Relaxed structures from a DFT study of Ti on Ni's site in NiSi (Pnma)

They can include metastable forms and reference structures, such as a clean host or a free molecule. Learned potentials proposed many of the starting structures, and made any amorphous part.

A periodic cell (Ni47Si48Ti), relaxed in PBEsol:
96
Lattice="0 0 -11.022 0 -10.0772 -5.511 -10.1986 0 -5.511" pbc="T T T"
Ni -10.149 -9.241 -21.02
Si -9.285 -9.246 -18.805
Si -9.301 -5.888 -18.825
Ni -7.697 -7.555 -18.252
Ni -5.153 -7.531 -17.566
Si -6.742 -9.222 -17.01
Si -6.748 -5.869 -16.998
Si -3.481 -7.54 -16.062
Si -8.566 -4.221 -16.079
Si -8.566 -0.822 -16.079
Si -8.556 -7.545 -16.05
Ni -10.132 -9.232 -15.504
Ni -5.051 -9.204 -15.521
Ni -10.149 -5.879 -15.509
Ni -5.055 -5.782 -15.477
Ni -10.137 -2.522 -15.508
Ni -7.615 -2.521 -14.87
Ni -7.6 -9.22 -14.816
Ni -2.493 -9.216 -14.823
Ni -2.471 -5.951 -14.773
Ni -7.603 -5.869 -14.793
Si -6.008 -7.523 -14.271
Si -0.883 -7.575 -14.25
Si -6.024 -4.156 -14.179
Si -6.025 -0.886 -14.179
Si -4.192 -9.204 -13.351
Si -9.301 -9.232 -13.314
Si -9.285 -5.874 -13.294
Si -4.184 -5.882 -13.272
Si -9.277 -2.522 -13.31
Si -4.215 -2.522 -13.268
Ni -7.697 -7.565 -12.741
Ni -2.588 -7.568 -12.741
Ni -7.705 -4.197 -12.713
Ni -2.607 -4.192 -12.733
Ni -2.607 -0.851 -12.733
Ni -7.705 -0.845 -12.713
Ni -5.153 -7.589 -12.055
Ni -0.039 -7.552 -12.055
Ni -0.071 -4.208 -12.059
Ni -5.154 -4.217 -11.991
Ni -5.154 -0.826 -11.991
Si -6.748 -9.251 -11.487
Si -1.601 -9.221 -11.509
Si -6.742 -5.898 -11.499
Si -1.642 -5.88 -11.505
Si -6.732 -2.521 -11.47
Si -1.647 -2.521 -11.485
Si -3.481 -7.58 -10.551
Si -8.556 -7.574 -10.539
Si -8.566 -4.193 -10.517
Si -3.459 -4.204 -10.517
Si -8.566 -0.85 -10.517
Si -3.459 -0.839 -10.517
Ni -5.055 -9.338 -9.967
Ni -10.132 -5.888 -9.992
Ni -5.051 -5.916 -10.01
Ni -10.177 -2.521 -9.988
Ni -5.05 -2.521 -9.952
Ni -7.603 -9.251 -9.282
Ni -2.471 -9.169 -9.262
Ni -7.6 -5.9 -9.305
Ni -2.493 -5.904 -9.312
Ni -7.598 -2.521 -9.273
Ni -2.508 -2.521 -9.275
Si -6.008 -7.597 -8.76
Si -6.006 -4.235 -8.762
Si -0.899 -4.205 -8.757
Si -6.006 -0.808 -8.762
Si -0.899 -0.838 -8.757
Si -0.883 -7.545 -8.739
Si -4.184 -9.238 -7.761
Si -4.192 -5.916 -7.84
Si -9.306 -2.522 -7.786
Si -4.204 -2.521 -7.744
Ni -7.729 -4.244 -7.28
Ni -2.585 -4.229 -7.265
Ni -7.729 -0.799 -7.279
Ni -2.585 -0.814 -7.265
Ni -2.588 -7.552 -7.23
Ni -5.139 -4.277 -6.598
Ni -5.138 -0.766 -6.598
Ni -0.039 -7.568 -6.544
Ni -0.034 -4.198 -6.544
Ni -0.034 -0.845 -6.544
Si -6.845 -2.522 -6.122
Si -1.642 -9.24 -5.994
Si -1.601 -5.899 -5.998
Si -1.639 -2.522 -6.033
Si -3.329 -4.358 -5.082
Si -3.328 -0.684 -5.082
Ti -4.924 -2.521 -4.673
Ni -2.504 -2.521 -3.841
Si -0.927 -4.208 -3.238
Si -0.926 -0.835 -3.238
Ni -0.07 -0.835 -1.037
